Relaxed point defects in Na2CaCu2Si2Se6 (C2)

Each is one defect in a periodic cell, named by the atoms that it adds and removes. Nearby atoms may have rearranged, and its site needn't be the most stable one. Unless it was free, the lattice is the bulk crystal's, which may come from another functional.

One Si vacancy (Ca4Cu8Na8Se24Si7, charge +2), loosely relaxed in r2SCAN+rVV10:
51
Lattice="5.5839 -5.8255 -7.758 5.5839 5.8255 -7.758 7.9145 -5.8255 7.7189" pbc="T T T"
Se 10.152 -0.362 -14.101
Na 10.016 -2.247 -11.508
Se 11.055 -0.087 -9.703
Se 7.804 -1.816 -9.626
Se 10.998 -4.059 -9.482
Se 7.824 1.922 -9.501
Cu 15.215 -3.989 -9.321
Si 8.938 0.018 -8.86
Cu 8.667 -3.963 -8.796
Ca 12.369 -2.004 -7.775
Cu 16.129 -3.577 -7.12
Se 7.119 -4.086 -6.982
Si 12.525 -5.895 -6.653
Si 9.016 0.032 -6.516
Cu 9.394 -3.809 -6.374
Cu 5.598 1.811 -6.309
Se 13.88 -4.083 -6.187
Se 9.995 1.998 -5.873
Se 6.438 3.93 -5.877
Se 10.427 -5.822 -5.729
Se 10.23 -1.738 -5.725
Se 6.865 -0.08 -5.734
Na 7.742 -2.293 -4.034
Na 14.532 -2.164 -3.98
Na 4.268 -4.026 -3.924
Na 7.671 2.012 -3.868
Na 11.301 -7.891 -3.828
Na 11.268 -3.746 -3.791
Se 8.697 -0.202 -2.172
Se 8.912 -7.627 -2.065
Se 12.247 -5.798 -1.943
Se 9.006 -3.932 -1.855
Se 5.46 -2.001 -1.872
Se 12.447 -1.738 -1.887
Se 1.904 -0.078 -1.871
Se 12.04 -9.727 -1.367
Cu 6.691 -3.956 -1.37
Cu 13.399 -3.81 -1.275
Si 10.077 -5.846 -1.19
Si 6.624 -0.165 -1.215
Ca 10.143 -1.886 -0.093
Ca 13.454 -7.558 0.016
Ca 3.296 -1.765 0.12
Si 10.109 -5.856 1.151
Cu 6.744 -3.91 1.383
Se 11.169 -3.934 1.785
Se 7.951 -5.9 1.907
Se 7.985 -1.945 1.869
Se 11.31 -7.614 2.033
Na 8.977 -3.888 3.86
Si 7.793 -5.701 6.983

One Si vacancy (Ca4Cu8Na8Se24Si7, charge -2), relaxed in r2SCAN+rVV10:
51
Lattice="5.5839 -5.8255 -7.758 5.5839 5.8255 -7.758 7.9145 -5.8255 7.7189" pbc="T T T"
Na 10.027 -1.84 -11.928
Se 11.261 -3.944 -9.698
Se 7.883 -1.887 -9.703
Se 11.125 -0.076 -9.723
Se 7.92 1.869 -9.676
Cu 15.729 -3.975 -9.162
Cu 8.961 -3.943 -9.094
Si 8.959 -0.026 -8.965
Ca 12.331 -1.982 -7.803
Si 12.353 -5.855 -6.624
Si 8.97 -0.039 -6.626
Cu 15.713 -3.936 -6.508
Cu 5.59 1.937 -6.462
Cu 8.945 -3.965 -6.44
Se 17.063 -5.83 -6.325
Se 6.622 -4.095 -6.22
Se 6.571 4.044 -6.223
Se 13.41 -3.942 -5.91
Se 10.075 -1.918 -5.916
Se 6.811 -0.041 -5.869
Se 10.052 1.851 -5.892
Se 10.232 -5.887 -5.792
Na 4.536 -4.032 -4.149
Na 7.733 -2.182 -4.07
Na 7.749 2.202 -4.067
Na 11.356 -8.001 -3.775
Na 11.333 -3.65 -3.791
Na 14.626 -1.848 -3.689
Se 8.855 -0.064 -2.061
Se 12.275 -5.868 -1.971
Se 9.031 -3.981 -1.954
Se 5.599 -1.893 -1.955
Se 9.014 -7.75 -1.922
Se 12.469 -9.915 -1.634
Se 12.51 -1.779 -1.631
Se 2.019 -0.005 -1.528
Cu 6.714 -3.906 -1.42
Cu 13.493 -3.883 -1.38
Si 10.114 -5.868 -1.218
Si 6.735 -0.032 -1.227
Ca 13.502 -7.781 -0.061
Ca 10.104 -1.945 -0.113
Si 13.497 -0.014 -0.068
Ca 3.396 -1.946 0.019
Si 10.124 -5.849 1.12
Cu 6.784 -3.9 1.338
Se 11.162 -3.951 1.824
Se 11.203 -7.708 1.864
Se 7.956 -5.9 1.875
Se 7.904 -1.889 1.867
Na 8.974 -4.035 4.056

One Si vacancy (Ca4Cu8Na8Se24Si7, charge -4), relaxed in r2SCAN+rVV10:
51
Lattice="5.5839 -5.8255 -7.758 5.5839 5.8255 -7.758 7.9145 -5.8255 7.7189" pbc="T T T"
Na 9.999 -1.826 -11.915
Se 11.325 -3.942 -9.677
Se 7.892 -1.914 -9.679
Se 11.116 -0.081 -9.721
Se 7.908 1.868 -9.682
Cu 15.7 -3.927 -9.173
Cu 9.024 -3.952 -9.117
Si 8.945 -0.026 -8.972
Ca 5.593 -2.181 -7.771
Ca 12.332 -1.962 -7.802
Si 12.339 -5.876 -6.616
Si 8.963 -0.021 -6.644
Cu 15.587 -3.934 -6.454
Cu 9.02 -3.859 -6.371
Cu 5.652 1.933 -6.439
Se 16.887 -5.802 -6.117
Se 6.743 -4.016 -5.959
Se 10.034 1.899 -5.967
Se 6.635 3.976 -5.952
Se 13.303 -3.922 -5.894
Se 10.148 -1.822 -5.886
Se 6.798 -0.101 -5.938
Se 10.21 -5.891 -5.814
Na 4.551 -4.024 -4.146
Na 7.771 2.132 -4.068
Na 7.74 -2.137 -4.026
Na 11.331 -7.958 -3.81
Na 11.282 -3.727 -3.764
Na 14.623 -1.891 -3.755
Se 8.863 -0.071 -2.036
Se 12.392 -9.847 -1.92
Se 8.982 -7.703 -1.912
Se 12.295 -5.915 -1.898
Se 9.046 -3.951 -1.877
Se 5.592 -1.916 -1.884
Se 12.438 -1.856 -1.899
Se 2.189 -0.024 -1.817
Cu 6.724 -3.929 -1.389
Cu 13.466 -3.882 -1.375
Si 10.129 -5.86 -1.188
Si 6.743 -0.051 -1.204
Si 13.5 -0.03 -0.214
Ca 10.244 -1.875 -0.103
Ca 3.227 -1.878 0.026
Si 10.149 -5.84 1.136
Cu 6.773 -3.919 1.322
Se 11.188 -7.736 1.835
Se 11.191 -3.943 1.825
Se 7.912 -1.91 1.829
Se 7.973 -5.896 1.865
Na 8.99 -4.006 4.005

One Si vacancy (Ca4Cu8Na8Se24Si7, charge +1, atomic moments summing to 0.7 μB), loosely relaxed in r2SCAN+rVV10:
51
Lattice="5.5839 -5.8255 -7.758 5.5839 5.8255 -7.758 7.9145 -5.8255 7.7189" pbc="T T T"
Se 10.123 -0.398 -14.064
Na 10.021 -2.272 -11.499
Se 7.785 -1.787 -9.711
Se 11.054 -0.093 -9.695
Se 11.019 -4.045 -9.455
Se 7.844 1.945 -9.505
Cu 15.233 -4.011 -9.326
Si 8.918 0.019 -8.882
Cu 8.628 -3.913 -8.786
Ca 12.358 -2.004 -7.763
Ca 5.583 -1.77 -7.718
Cu 16.086 -3.551 -7.117
Se 7.092 -4.097 -6.864
Si 12.526 -5.896 -6.649
Si 9.002 0.034 -6.542
Cu 9.412 -3.813 -6.407
Cu 5.616 1.817 -6.327
Se 13.867 -4.074 -6.156
Se 9.976 2.01 -5.894
Se 6.438 3.929 -5.866
Se 10.435 -5.824 -5.716
Se 10.222 -1.731 -5.729
Se 6.859 -0.091 -5.743
Na 7.738 -2.33 -4.072
Na 4.299 -4.05 -3.949
Na 14.54 -2.111 -3.922
Na 7.675 1.992 -3.872
Na 11.306 -7.908 -3.822
Na 11.285 -3.736 -3.787
Se 8.698 -0.217 -2.167
Se 8.906 -7.648 -2.047
Se 12.242 -5.817 -1.936
Se 9.003 -3.949 -1.864
Se 5.46 -1.981 -1.88
Se 1.907 -0.024 -1.892
Se 12.434 -1.733 -1.842
Se 12.046 -9.733 -1.352
Cu 6.678 -3.946 -1.387
Cu 13.413 -3.821 -1.303
Si 10.077 -5.858 -1.189
Si 6.628 -0.155 -1.207
Ca 10.149 -1.901 -0.101
Ca 3.282 -1.723 0.093
Si 10.121 -5.858 1.15
Cu 6.726 -3.917 1.37
Se 11.179 -3.938 1.776
Se 7.959 -5.898 1.9
Se 7.979 -1.956 1.857
Se 11.317 -7.618 2.025
Na 8.992 -3.881 3.849
Si 7.821 -5.691 7.028

One Si vacancy (Ca4Cu8Na8Se24Si7, charge -1, atomic moments summing to 0.8 μB), relaxed in r2SCAN+rVV10:
51
Lattice="5.5839 -5.8255 -7.758 5.5839 5.8255 -7.758 7.9145 -5.8255 7.7189" pbc="T T T"
Na 10.024 -1.854 -11.896
Se 11.227 -3.957 -9.691
Se 7.87 -1.87 -9.708
Se 11.128 -0.077 -9.723
Se 7.925 1.868 -9.683
Cu 15.749 -3.998 -9.144
Cu 8.922 -3.923 -9.074
Si 8.966 -0.022 -8.961
Ca 12.335 -1.983 -7.807
Si 12.363 -5.865 -6.628
Si 8.964 -0.042 -6.624
Cu 8.923 -4.012 -6.453
Cu 15.742 -3.921 -6.521
Cu 5.583 1.931 -6.473
Se 17.084 -5.803 -6.317
Se 6.607 -4.11 -6.24
Se 6.551 4.046 -6.232
Se 13.435 -3.955 -5.919
Se 10.04 -1.957 -5.931
Se 6.807 -0.041 -5.861
Se 10.053 1.831 -5.876
Se 10.242 -5.889 -5.781
Na 4.529 -3.994 -4.103
Na 7.753 2.195 -4.055
Na 7.738 -2.172 -4.048
Na 11.358 -7.988 -3.787
Na 11.332 -3.644 -3.796
Na 14.645 -1.854 -3.719
Se 8.849 -0.056 -2.065
Se 12.282 -5.849 -1.973
Se 9.031 -3.984 -1.962
Se 5.593 -1.896 -1.953
Se 9.044 -7.767 -1.915
Se 12.489 -9.92 -1.617
Se 12.529 -1.769 -1.637
Se 2.015 0.003 -1.531
Cu 6.716 -3.905 -1.418
Cu 13.507 -3.869 -1.37
Si 10.118 -5.86 -1.22
Si 6.724 -0.038 -1.227
Ca 13.486 -7.749 -0.061
Ca 10.099 -1.951 -0.121
Si 13.497 -0.029 -0.085
Ca 3.401 -1.974 0.027
Si 10.116 -5.837 1.117
Cu 6.779 -3.902 1.334
Se 11.159 -3.944 1.827
Se 11.204 -7.691 1.873
Se 7.953 -5.899 1.874
Se 7.908 -1.896 1.861
Na 8.975 -4.003 4.014

One Si vacancy (Ca4Cu8Na8Se24Si7, charge -3, atomic moments summing to 0.6 μB), relaxed in r2SCAN+rVV10:
51
Lattice="5.5839 -5.8255 -7.758 5.5839 5.8255 -7.758 7.9145 -5.8255 7.7189" pbc="T T T"
Na 10.027 -1.853 -11.906
Se 11.3 -3.942 -9.698
Se 7.887 -1.9 -9.697
Se 11.121 -0.076 -9.72
Se 7.915 1.869 -9.675
Cu 15.706 -3.946 -9.174
Cu 9.003 -3.943 -9.108
Si 8.951 -0.028 -8.97
Ca 12.333 -1.974 -7.804
Si 12.339 -5.867 -6.626
Si 8.97 -0.031 -6.636
Cu 15.667 -3.936 -6.492
Cu 5.608 1.937 -6.458
Cu 8.963 -3.941 -6.425
Se 16.994 -5.819 -6.223
Se 6.658 -4.06 -6.097
Se 6.596 4.012 -6.092
Se 13.367 -3.941 -5.91
Se 10.097 -1.89 -5.919
Se 6.808 -0.065 -5.905
Se 10.048 1.87 -5.924
Se 10.221 -5.893 -5.79
Na 4.527 -4.03 -4.129
Na 7.728 -2.174 -4.067
Na 7.76 2.187 -4.076
Na 11.355 -7.996 -3.782
Na 11.32 -3.655 -3.766
Na 14.632 -1.856 -3.705
Se 8.864 -0.069 -2.065
Se 8.991 -7.721 -1.924
Se 12.279 -5.892 -1.941
Se 9.036 -3.961 -1.925
Se 5.595 -1.899 -1.926
Se 12.427 -9.886 -1.756
Se 12.487 -1.814 -1.757
Se 2.091 0.001 -1.632
Cu 6.719 -3.913 -1.41
Cu 13.477 -3.887 -1.382
Si 10.116 -5.861 -1.21
Si 6.747 -0.04 -1.224
Ca 13.5 -7.876 -0.065
Ca 10.175 -1.911 -0.121
Si 13.498 -0.01 -0.071
Ca 3.323 -1.914 0.026
Si 10.137 -5.851 1.123
Cu 6.782 -3.907 1.326
Se 11.169 -3.951 1.822
Se 7.91 -1.897 1.839
Se 11.201 -7.721 1.855
Se 7.965 -5.897 1.869
Na 8.98 -4.031 4.043

One Se vacancy (Ca4Cu8Na8Se23Si8, charge +2), loosely relaxed in r2SCAN+rVV10:
51
Lattice="5.5839 -5.8255 -7.758 5.5839 5.8255 -7.758 7.9145 -5.8255 7.7189" pbc="T T T"
Si 10.839 -0.573 -14.602
Na 10.054 -2.098 -11.586
Se 7.774 -1.861 -9.66
Se 11.07 -0.034 -9.741
Se 7.826 1.877 -9.537
Se 11.207 -3.899 -9.429
Cu 8.826 -3.923 -9.325
Cu 15.678 -3.897 -9.126
Si 8.94 -0.034 -8.92
Ca 12.412 -1.768 -7.733
Cu 10.159 -3.837 -7.192
Si 12.315 -5.879 -6.554
Si 9.022 -0.035 -6.598
Cu 15.665 -3.926 -6.486
Cu 5.64 1.789 -6.361
Se 13.38 -3.946 -5.921
Se 10.051 1.89 -5.914
Se 16.868 -5.903 -5.824
Se 10.14 -5.81 -5.838
Se 10.115 -1.882 -5.844
Se 6.879 -0.125 -5.77
Se 6.697 3.905 -5.848
Na 11.175 -7.881 -3.916
Na 11.163 -3.785 -3.889
Na 14.557 -2.138 -3.907
Na 7.884 1.932 -3.856
Na 4.327 -3.817 -3.796
Na 7.977 -2.031 -3.842
Se 12.187 -5.819 -2.047
Se 5.612 -1.838 -1.968
Se 2.129 -0.108 -1.979
Se 8.978 -7.716 -1.935
Se 8.958 -3.966 -1.857
Se 8.884 -0.032 -1.914
Se 12.418 -9.681 -1.842
Se 12.321 -1.859 -1.742
Cu 13.428 -3.935 -1.359
Cu 6.639 -3.882 -1.344
Si 10.061 -5.853 -1.19
Si 6.737 -0.045 -1.125
Ca 13.444 -7.524 -0.116
Ca 9.953 -1.989 0.015
Ca 3.43 -1.923 -0.009
Si 10.165 -5.877 1.15
Cu 6.79 -3.923 1.368
Se 11.278 -7.781 1.837
Se 11.245 -3.971 1.81
Se 8.04 -5.858 1.998
Se 7.846 -1.884 1.977
Na 9.025 -3.789 3.834
Si 7.917 -5.749 6.465

One Se vacancy (Ca4Cu8Na8Se23Si8, charge -2), loosely relaxed in r2SCAN+rVV10:
51
Lattice="5.5839 -5.8255 -7.758 5.5839 5.8255 -7.758 7.9145 -5.8255 7.7189" pbc="T T T"
Si 11.455 -0.631 -14.19
Na 9.992 -2.086 -11.632
Se 7.91 1.831 -9.8
Se 11.121 -0.108 -9.692
Se 11.24 -3.985 -9.634
Se 7.836 -1.907 -9.625
Cu 15.71 -4.025 -9.115
Cu 8.914 -3.948 -9.052
Si 8.945 -0.016 -8.96
Ca 12.328 -1.992 -7.775
Ca 5.621 -1.881 -7.653
Cu 5.863 2.787 -6.671
Si 12.31 -5.904 -6.623
Si 8.929 0.049 -6.623
Cu 15.826 -4.053 -6.468
Cu 8.977 -3.827 -6.323
Se 13.446 -4.027 -5.958
Se 6.676 -3.883 -5.956
Se 10.011 1.972 -5.951
Se 17.039 -6.019 -5.903
Se 10.127 -5.891 -5.881
Se 10.099 -1.78 -5.865
Se 6.775 0.247 -5.932
Na 4.575 -3.947 -4.005
Na 14.584 -2.072 -3.951
Na 7.666 -1.986 -4.028
Na 11.199 -3.85 -3.93
Na 7.87 2.016 -3.885
Na 11.332 -7.869 -3.809
Se 12.307 -1.76 -2.193
Se 2.138 -0.074 -1.982
Se 8.842 -0.13 -1.964
Se 9.054 -7.755 -1.878
Se 12.301 -5.768 -1.898
Se 9.031 -3.968 -1.886
Se 5.502 -1.943 -1.824
Se 12.469 -9.815 -1.671
Cu 6.713 -3.927 -1.391
Cu 13.54 -3.654 -1.288
Si 10.142 -5.844 -1.163
Si 6.683 -0.101 -1.186
Si 13.53 -0.167 -1.044
Ca 10.288 -1.993 -0.061
Ca 2.947 -1.981 0.059
Si 10.135 -5.84 1.169
Cu 6.758 -3.921 1.35
Se 7.9 -1.913 1.837
Se 11.198 -7.756 1.863
Se 7.938 -5.908 1.877
Se 11.227 -3.988 1.886
Na 8.976 -3.895 3.878

One Se vacancy (Ca4Cu8Na8Se23Si8, charge -4), loosely relaxed in r2SCAN+rVV10:
51
Lattice="5.5839 -5.8255 -7.758 5.5839 5.8255 -7.758 7.9145 -5.8255 7.7189" pbc="T T T"
Na 9.979 -2.116 -11.604
Se 7.899 1.933 -9.72
Se 11.25 -3.982 -9.63
Se 7.828 -1.842 -9.64
Se 11.088 -0.079 -9.623
Cu 15.616 -3.89 -9.282
Cu 8.919 -3.88 -9.03
Si 8.895 0.058 -8.936
Ca 12.281 -2.034 -7.757
Si 12.391 -5.912 -6.655
Cu 15.946 -4.211 -6.579
Si 8.886 0.079 -6.605
Cu 9.027 -3.76 -6.358
Si 6.106 4.279 -6.384
Cu 5.529 2.094 -6.227
Se 6.739 -3.91 -6.092
Se 13.553 -4.053 -6.016
Se 17.107 -6.147 -5.861
Se 10.235 -5.803 -5.859
Se 6.736 0.025 -5.852
Se 9.935 2.022 -5.937
Se 10.106 -1.706 -5.832
Na 4.656 -4.09 -4.129
Na 7.701 -2.105 -4.05
Na 7.618 2.382 -4.119
Na 11.324 -3.809 -3.864
Na 14.662 -2.014 -3.903
Na 11.319 -7.778 -3.819
Se 12.37 -1.722 -2.287
Se 8.87 -7.671 -1.962
Se 8.874 -0.103 -1.997
Se 2.16 0.021 -1.977
Se 12.321 -9.655 -1.935
Se 12.206 -5.751 -1.872
Se 9.008 -3.914 -1.873
Se 5.541 -1.907 -1.908
Cu 6.693 -3.907 -1.389
Si 10.065 -5.852 -1.217
Si 6.739 -0.086 -1.221
Cu 13.854 -2.767 -0.709
Ca 13.455 -7.825 -0.055
Ca 10.482 -1.986 -0.124
Ca 3.201 -1.776 -0.014
Si 10.036 -5.93 1.111
Cu 6.688 -3.936 1.335
Se 11.155 -7.821 1.796
Se 7.925 -1.969 1.751
Se 7.861 -5.953 1.854
Se 11.055 -4.085 1.928
Na 8.837 -3.933 3.918
Si 8.02 -5.936 7.043

One Se vacancy (Ca4Cu8Na8Se23Si8, charge -1, atomic moments summing to 0.5 μB), relaxed in r2SCAN+rVV10:
51
Lattice="5.5839 -5.8255 -7.758 5.5839 5.8255 -7.758 7.9145 -5.8255 7.7189" pbc="T T T"
Si 11.327 -0.587 -14.262
Na 9.958 -2.08 -11.617
Se 11.115 -0.107 -9.699
Se 7.906 1.847 -9.749
Se 11.25 -3.966 -9.624
Se 7.83 -1.906 -9.599
Cu 15.693 -4.015 -9.117
Cu 8.928 -3.945 -9.069
Si 8.95 -0.017 -8.946
Ca 12.32 -1.959 -7.744
Ca 5.633 -1.955 -7.634
Si 12.325 -5.886 -6.625
Si 8.931 0.071 -6.618
Cu 5.872 2.823 -6.626
Cu 15.805 -4.003 -6.462
Cu 8.951 -3.848 -6.351
Se 6.66 -4.109 -5.952
Se 6.759 0.315 -5.97
Se 16.978 -6.001 -5.916
Se 10.149 -5.881 -5.874
Se 13.439 -4.002 -5.946
Se 10.033 1.969 -5.942
Se 10.036 -1.799 -5.849
Na 4.539 -3.948 -3.974
Na 7.657 -2.01 -4.037
Na 11.208 -3.856 -3.922
Na 14.585 -2.068 -3.939
Na 7.89 2.012 -3.861
Na 11.304 -7.872 -3.83
Se 12.334 -1.853 -2.074
Se 2.123 -0.061 -1.973
Se 8.85 -0.121 -1.993
Se 9.041 -7.754 -1.856
Se 12.311 -5.839 -1.9
Se 9.042 -3.986 -1.906
Se 5.545 -1.933 -1.849
Se 12.447 -9.813 -1.736
Cu 6.725 -3.936 -1.395
Cu 13.528 -3.779 -1.291
Si 10.15 -5.857 -1.165
Si 6.704 -0.077 -1.191
Ca 10.171 -1.982 -0.065
Ca 3.121 -1.952 0.004
Si 10.191 -5.825 1.165
Cu 6.777 -3.922 1.341
Se 11.278 -3.934 1.838
Se 11.235 -7.74 1.89
Se 7.998 -5.875 1.892
Se 7.886 -1.9 1.855
Na 9.01 -3.845 3.858
Si 7.916 -5.947 6.663

One Se vacancy (Ca4Cu8Na8Se23Si8, charge -3, atomic moments summing to 0.5 μB), loosely relaxed in r2SCAN+rVV10:
51
Lattice="5.5839 -5.8255 -7.758 5.5839 5.8255 -7.758 7.9145 -5.8255 7.7189" pbc="T T T"
Na 10.025 -2.07 -11.6
Se 7.89 1.931 -9.741
Se 11.201 -3.987 -9.607
Se 7.831 -1.834 -9.637
Se 11.095 -0.071 -9.633
Cu 15.666 -3.973 -9.192
Cu 8.86 -3.888 -8.987
Si 8.904 0.066 -8.936
Ca 12.277 -2.016 -7.753
Ca 5.624 -1.935 -7.666
Si 12.372 -5.914 -6.637
Si 8.916 0.111 -6.601
Si 5.909 4.497 -6.6
Cu 15.91 -4.158 -6.514
Cu 5.55 2.217 -6.371
Cu 9.042 -3.743 -6.327
Se 13.518 -4.039 -6.003
Se 6.757 -3.898 -6.037
Se 17.074 -6.125 -5.896
Se 10.209 -5.823 -5.858
Se 9.969 2.049 -5.943
Se 10.111 -1.682 -5.816
Se 6.757 0.157 -5.842
Na 4.655 -4.063 -4.111
Na 7.687 -2.076 -4.043
Na 14.646 -2.066 -3.969
Na 11.297 -3.895 -3.892
Na 7.758 2.156 -3.941
Na 11.328 -7.857 -3.793
Se 12.288 -1.671 -2.422
Se 8.846 -0.114 -1.997
Se 2.11 0.012 -2.017
Se 8.945 -7.739 -1.909
Se 12.238 -5.81 -1.887
Se 9.031 -3.958 -1.888
Se 5.521 -1.917 -1.869
Se 12.415 -9.775 -1.7
Cu 6.715 -3.9 -1.392
Si 10.103 -5.877 -1.198
Si 6.706 -0.087 -1.2
Si 13.521 -0.214 -0.996
Cu 13.771 -2.83 -0.872
Ca 10.454 -2.016 -0.135
Ca 3.107 -1.793 0.019
Si 10.089 -5.909 1.133
Cu 6.722 -3.926 1.332
Se 11.191 -7.802 1.831
Se 7.934 -1.952 1.771
Se 7.906 -5.931 1.851
Se 11.098 -4.048 1.943
Na 8.866 -3.871 3.905

One Se vacancy (Ca4Cu8Na8Se23Si8, charge -5, atomic moments summing to 0.5 μB), relaxed in r2SCAN+rVV10:
51
Lattice="5.5839 -5.8255 -7.758 5.5839 5.8255 -7.758 7.9145 -5.8255 7.7189" pbc="T T T"
Si 11.091 -0.112 -14.286
Na 10.059 -2.051 -11.793
Se 11.095 -0.108 -9.756
Se 7.868 1.842 -9.759
Se 11.328 -3.962 -9.723
Se 7.883 -1.977 -9.728
Cu 15.56 -3.716 -9.313
Cu 9.007 -4.054 -9.229
Si 8.897 -0.017 -9.078
Ca 12.292 -1.973 -7.846
Si 8.905 -0.058 -6.753
Si 12.369 -5.896 -6.695
Cu 15.693 -3.858 -6.622
Cu 8.87 -4.057 -6.536
Cu 5.572 2.097 -6.391
Se 6.563 -3.855 -5.998
Se 13.376 -3.946 -6.026
Se 9.993 -1.958 -6.04
Se 6.747 -0.068 -6.016
Se 10.027 1.819 -6.025
Se 10.22 -5.943 -5.905
Si 6.766 3.952 -5.92
Se 16.784 -5.776 -5.752
Na 7.81 1.993 -4.068
Na 7.83 -2.073 -4.017
Na 4.468 -3.828 -3.946
Na 11.239 -3.835 -3.922
Na 11.346 -7.933 -3.823
Na 14.622 -1.967 -3.834
Se 12.33 -1.934 -2.303
Se 8.809 -7.559 -2.063
Se 12.195 -5.806 -2.025
Se 5.652 -1.916 -2.002
Se 8.901 -0.032 -2.028
Se 12.235 -9.805 -1.88
Se 9.022 -3.853 -1.852
Se 2.172 -0.112 -1.885
Cu 6.708 -3.972 -1.439
Si 10.087 -5.819 -1.296
Si 6.764 -0.06 -1.267
Cu 13.743 -1.74 -0.435
Ca 13.366 -7.864 -0.267
Ca 10.578 -1.783 -0.207
Ca 3.346 -1.922 -0.128
Si 10.075 -5.827 1.036
Cu 6.764 -3.918 1.264
Se 7.944 -1.922 1.726
Se 11.192 -7.677 1.778
Se 7.918 -5.933 1.804
Se 11.104 -3.958 1.792
Na 8.811 -4.154 4.071

One interstitial Ca atom (Ca5Cu8Na8Se24Si8, charge +2), relaxed in r2SCAN+rVV10:
53
Lattice="5.5839 -5.8255 -7.758 5.5839 5.8255 -7.758 7.9145 -5.8255 7.7189" pbc="T T T"
Si 11.136 -0.054 -14.353
Na 9.98 -2.173 -11.652
Se 7.843 -1.929 -9.674
Se 11.127 -0.076 -9.718
Se 11.272 -3.978 -9.645
Se 7.885 1.857 -9.646
Cu 15.73 -3.999 -9.166
Cu 8.959 -3.941 -9.125
Si 8.923 -0.055 -8.976
Ca 12.336 -1.989 -7.778
Si 12.406 -5.879 -6.596
Si 9.013 -0.045 -6.646
Cu 15.755 -3.961 -6.46
Cu 8.991 -3.926 -6.434
Cu 5.593 1.829 -6.401
Se 10.202 -5.898 -5.854
Se 13.447 -3.967 -5.931
Se 10.094 -1.909 -5.897
Se 6.847 -0.091 -5.895
Se 10.046 1.857 -5.919
Se 6.694 3.892 -5.863
Se 16.935 -5.916 -5.821
Se 6.663 -3.976 -5.845
Na 11.347 -7.999 -3.917
Ca 7.876 -5.879 -3.909
Na 4.39 -3.747 -3.892
Na 11.353 -3.745 -3.928
Na 14.622 -2.049 -3.93
Na 7.869 -1.932 -3.912
Na 7.86 1.8 -3.902
Se 9.052 -7.756 -1.952
Se 12.309 -5.916 -2.037
Se 9.085 -3.973 -1.977
Se 12.454 -9.802 -1.879
Se 5.655 -1.918 -1.912
Se 12.408 -1.924 -1.887
Se 2.171 -0.082 -1.908
Se 8.899 -0.093 -1.929
Cu 13.493 -3.965 -1.388
Cu 6.762 -3.933 -1.375
Si 10.194 -5.877 -1.222
Si 6.735 -0.051 -1.168
Ca 13.517 -7.763 -0.071
Ca 3.409 -1.988 -0.04
Ca 10.14 -1.933 -0.031
Si 10.144 -5.878 1.104
Cu 6.774 -3.938 1.322
Se 11.256 -7.744 1.791
Se 7.989 -5.904 1.845
Se 11.198 -3.971 1.782
Se 7.899 -1.928 1.862
Na 9.038 -3.9 3.832
Si 7.931 -5.881 6.555

One interstitial Cu atom (Ca4Cu9Na8Se24Si8, charge -1), loosely relaxed in r2SCAN+rVV10:
53
Lattice="5.5839 -5.8255 -7.758 5.5839 5.8255 -7.758 7.9145 -5.8255 7.7189" pbc="T T T"
Si 11.075 -0.162 -14.33
Na 10.138 -2.119 -11.736
Se 7.733 -1.583 -10.202
Se 11.29 -3.972 -9.828
Se 11.116 -0.084 -9.71
Se 7.893 1.904 -9.512
Cu 15.654 -3.965 -9.146
Cu 9.111 -3.083 -8.963
Si 8.947 -0.11 -8.956
Ca 5.987 -2.178 -7.853
Ca 12.15 -2.019 -7.718
Cu 8.306 -4.688 -7.402
Si 12.263 -5.881 -6.659
Cu 9.327 -2.712 -6.667
Si 9.034 -0.236 -6.589
Cu 15.721 -3.983 -6.45
Cu 5.611 1.734 -6.444
Se 9.993 1.882 -6.083
Se 16.831 -6.015 -5.877
Se 10.104 -5.787 -5.894
Se 13.395 -4.011 -5.944
Se 6.664 3.793 -5.946
Se 6.851 -0.209 -5.846
Se 6.59 -4.186 -5.743
Se 10.429 -1.406 -5.138
Na 11.112 -7.935 -3.981
Na 7.92 1.891 -3.968
Na 11.234 -3.974 -3.906
Na 4.363 -3.927 -3.868
Na 14.691 -2.125 -3.888
Na 7.857 -2.158 -3.849
Se 12.392 -9.841 -1.898
Se 8.923 -7.785 -1.88
Se 12.279 -6.034 -1.944
Se 9.052 -4.05 -1.889
Se 12.375 -1.979 -1.947
Se 5.616 -1.929 -1.947
Se 8.863 -0.112 -1.915
Se 2.134 0.073 -1.761
Cu 13.463 -4.036 -1.43
Cu 6.731 -3.945 -1.344
Si 10.116 -5.967 -1.197
Si 13.43 -0.103 -1.179
Si 6.683 -0.029 -1.23
Ca 10.08 -2.045 -0.053
Ca 3.387 -1.929 -0.022
Si 10.189 -5.969 1.115
Cu 6.754 -4.026 1.357
Se 11.347 -7.829 1.763
Se 11.213 -4.044 1.799
Se 7.791 -1.939 1.819
Se 8.036 -5.984 1.894
Na 9.024 -3.924 3.829
